Relaxed structures: Fd-3m ZnGa2O4(110) on F-43m ScNiSb(110)

1 cell of ZnGa2O4(110) on 2 of ScNiSb(110), with [1-10] along [001]; the film is strained by +3.1% and +3.1% in the plane and −2.0% along its normal. The learned potential PET-MAD placed the film on the substrate, for up to three pairs of terminations. DFT then relaxed up to 6 Å on each side of the interface, with the rest of the substrate held and the rest of the film rigid, and the same atoms of each slab alone.

The interface (28 Ga, 22 Ni, 56 O, 22 Sb, 22 Sc and 14 Zn atoms), relaxed in r2SCAN+rVV10:
164
Lattice="0 6.0657 0 -8.5783 0 0 0 0 57.6" pbc="T T F"
Sb -4.289 3.015 6.954
Sb 0 3.015 6.954
Sc -4.288 6.031 7.157
Sc 0.001 6.031 7.157
Ni -6.434 4.454 7.257
Ni -2.145 4.454 7.257
Sb -6.434 0.01 9.236
Sb -2.145 0.01 9.236
Sc -6.431 3.027 9.207
Sc -2.142 3.027 9.207
Ni -4.289 1.508 9.251
Ni 0 1.508 9.251
Sc -8.576 0.001 11.371
Sc -4.287 0.001 11.371
Sb -4.29 3.034 11.37
Sb -0.001 3.034 11.37
Ni -6.434 4.547 11.372
Ni -2.145 4.547 11.372
Sb -6.434 0 13.498
Sb -2.145 0 13.498
Ni -4.289 1.516 13.498
Ni 0 1.516 13.498
Sc -6.434 3.033 13.498
Sc -2.145 3.033 13.498
Sc -4.289 0 15.642
Sc 0 0 15.642
Sb -4.289 3.033 15.642
Sb 0 3.033 15.642
Ni -6.434 4.549 15.642
Ni -2.145 4.549 15.642
Sb -6.434 0 17.787
Sb -2.145 0 17.787
Ni -4.289 1.516 17.787
Ni 0 1.516 17.787
Sc -6.434 3.033 17.787
Sc -2.145 3.033 17.787
Sc -4.289 0 19.931
Sc 0 0 19.931
Sb -4.289 3.033 19.931
Sb 0 3.033 19.931
Ni -6.434 4.549 19.931
Ni -2.145 4.549 19.931
Sb -6.434 0 22.076
Sb -2.145 0 22.076
Ni -4.289 1.516 22.076
Ni 0 1.516 22.076
Sc -6.434 3.033 22.076
Sc -2.145 3.033 22.076
Sb -4.287 3.023 24.216
Sb -0.001 3.016 24.215
Ni -6.432 4.542 24.2
Ni -2.142 4.54 24.214
Sc -0.001 6.046 24.227
Sc -4.283 6.052 24.229
Sb -6.434 6.05 26.331
Ni -8.569 1.47 26.356
Ni -4.297 1.492 26.353
Sc -6.451 2.987 26.357
Sc -2.131 2.985 26.384
Sb -2.126 6.044 26.377
Ni -2.136 4.356 28.333
Ni -6.428 4.547 28.397
Sb -4.335 3.091 28.463
Sb -8.528 2.997 28.564
Sc -4.25 6.035 28.552
Sc -0.007 5.991 28.626
Ga -6.294 5.83 30.386
O -4.421 0.175 30.451
O -0.26 5.91 30.576
O -6.76 1.161 31.725
O -6.71 4.542 31.794
Ga -0.216 1.258 31.901
O -2.066 1.447 31.92
O -2.099 4.319 31.9
Ga -0.237 4.501 31.906
Zn -3.18 5.926 31.871
Zn -5.811 2.826 31.958
O -0.066 2.885 32.933
Ga -2.418 2.877 33.053
O -8.555 5.903 33.229
Ga -6.553 5.891 33.247
O -4.391 2.856 33.287
O -4.56 5.889 33.364
O -2.443 4.21 34.648
O -6.454 1.217 34.653
Ga -4.427 1.336 34.663
O -2.445 1.505 34.658
Zn -7.621 2.865 34.656
Ga -4.435 4.378 34.662
O -6.453 4.505 34.669
Zn -1.34 5.896 34.69
O -4.341 2.86 35.961
O -4.559 5.893 35.962
Ga -2.306 2.86 36.084
Ga -6.594 5.893 36.083
O -0.269 2.86 36.205
O -0.052 5.891 36.207
O -6.716 1.202 37.525
Ga -0.162 1.343 37.525
O -2.185 1.483 37.525
Zn -5.561 2.862 37.525
O -2.18 4.232 37.524
Ga -0.161 4.374 37.526
O -6.72 4.52 37.525
Zn -3.339 5.891 37.525
O -0.27 2.86 38.845
O -0.052 5.892 38.844
Ga -2.305 2.86 38.966
Ga -6.595 5.893 38.968
O -4.341 2.858 39.09
O -4.559 5.893 39.089
O -6.47 1.199 40.408
Ga -4.45 1.341 40.409
O -2.431 1.487 40.408
Zn -7.628 2.858 40.409
O -2.426 4.235 40.409
Ga -4.451 4.376 40.408
O -6.474 4.516 40.408
Zn -1.272 5.895 40.409
O -4.341 2.86 41.727
O -4.559 5.893 41.729
Ga -6.594 5.893 41.85
Ga -2.306 2.86 41.851
O -0.269 2.86 41.972
O -0.052 5.891 41.974
O -6.716 1.202 43.292
Ga -0.162 1.343 43.292
O -2.185 1.483 43.292
Zn -5.561 2.862 43.292
O -2.18 4.232 43.291
Ga -0.161 4.374 43.292
O -6.72 4.52 43.291
Zn -3.339 5.891 43.292
O -0.27 2.86 44.612
O -0.052 5.892 44.611
Ga -2.305 2.86 44.733
Ga -6.595 5.893 44.735
O -4.341 2.858 44.857
O -4.559 5.893 44.856
O -6.461 1.234 46.139
O -6.46 4.484 46.138
Zn -1.377 5.893 46.101
Ga -4.401 1.329 46.164
O -2.434 1.508 46.18
Zn -7.668 2.859 46.172
O -2.434 4.212 46.179
Ga -4.4 4.389 46.163
O -4.33 2.861 47.516
Ga -6.577 5.891 47.503
O -4.595 5.893 47.484
O -0.012 5.893 47.56
Ga -2.372 2.86 47.839
O -0.235 2.86 47.879
Zn -5.813 2.857 48.674
Ga -0.27 1.191 48.908
O -6.802 1.261 48.938
O -6.798 4.453 48.939
Ga -0.271 4.528 48.909
O -2.12 1.363 49.009
O -2.123 4.355 49.012
Zn -3.405 5.891 49.291
Ga -6.518 5.89 50.237
O -8.424 5.891 50.285
O -4.812 5.896 50.619

The strained slab of Fd-3m ZnGa2O4(110) alone (28 Ga, 56 O and 14 Zn atoms), relaxed in r2SCAN+rVV10:
98
Lattice="0 6.0657 0 -8.5783 0 0 0 0 33.6" pbc="T T F"
O -4.804 5.824 6.589
O -8.419 5.821 6.915
Ga -6.51 5.823 6.97
Zn -3.409 5.822 7.923
O -2.119 1.29 8.209
O -2.119 4.289 8.209
Ga -0.267 1.118 8.295
O -6.789 1.186 8.271
O -6.789 4.393 8.27
Ga -0.268 4.46 8.295
Zn -5.821 2.789 8.549
O -0.225 2.789 9.325
Ga -2.364 2.789 9.372
O -0.005 5.822 9.645
O -4.325 2.789 9.695
Ga -6.569 5.822 9.703
O -4.584 5.822 9.725
Ga -4.393 1.26 11.045
O -2.427 1.438 11.031
Zn -7.661 2.789 11.032
O -2.427 4.141 11.031
Ga -4.393 4.319 11.045
O -6.453 1.162 11.068
O -6.452 4.416 11.068
Zn -1.366 5.822 11.102
O -4.331 2.789 12.351
O -4.549 5.822 12.352
Ga -2.296 2.789 12.475
Ga -6.584 5.823 12.473
O -0.259 2.789 12.596
O -0.042 5.821 12.597
O -6.705 1.132 13.916
Ga -0.151 1.273 13.915
O -2.174 1.413 13.915
Zn -5.551 2.792 13.916
O -2.17 4.162 13.915
Ga -0.151 4.304 13.916
O -6.71 4.45 13.915
Zn -3.328 5.821 13.916
O -0.26 2.789 15.236
O -0.041 5.822 15.234
Ga -2.295 2.79 15.357
Ga -6.585 5.822 15.358
O -4.331 2.788 15.48
O -4.548 5.822 15.479
O -6.459 1.129 16.798
Ga -4.44 1.271 16.799
O -2.42 1.417 16.799
Zn -7.617 2.788 16.799
O -2.416 4.165 16.799
Ga -4.44 4.306 16.799
O -6.464 4.446 16.799
Zn -1.262 5.824 16.799
O -4.331 2.789 18.118
O -4.549 5.822 18.119
Ga -2.296 2.789 18.242
Ga -6.584 5.823 18.24
O -0.259 2.789 18.363
O -0.042 5.821 18.364
O -6.705 1.132 19.682
Ga -0.151 1.273 19.682
O -2.174 1.413 19.682
Zn -5.551 2.792 19.682
O -2.17 4.162 19.682
Ga -0.151 4.304 19.683
O -6.71 4.45 19.682
Zn -3.328 5.821 19.682
O -0.26 2.789 21.003
O -0.041 5.822 21.001
Ga -2.295 2.79 21.124
Ga -6.585 5.822 21.125
O -4.331 2.788 21.247
O -4.548 5.822 21.246
O -6.45 1.164 22.53
O -6.45 4.414 22.529
Zn -1.366 5.822 22.492
Ga -4.391 1.259 22.554
O -2.424 1.438 22.571
Zn -7.657 2.788 22.563
O -2.424 4.142 22.569
Ga -4.389 4.319 22.554
O -4.32 2.79 23.907
Ga -6.567 5.821 23.893
O -4.584 5.823 23.875
O -0.002 5.823 23.95
Ga -2.361 2.79 24.23
O -0.225 2.79 24.27
Zn -5.803 2.786 25.064
Ga -0.26 1.121 25.299
O -6.792 1.191 25.329
O -6.788 4.383 25.329
Ga -0.261 4.458 25.299
O -2.11 1.292 25.399
O -2.113 4.285 25.402
Zn -3.395 5.821 25.681
Ga -6.508 5.82 26.628
O -8.414 5.821 26.675
O -4.802 5.826 27.009
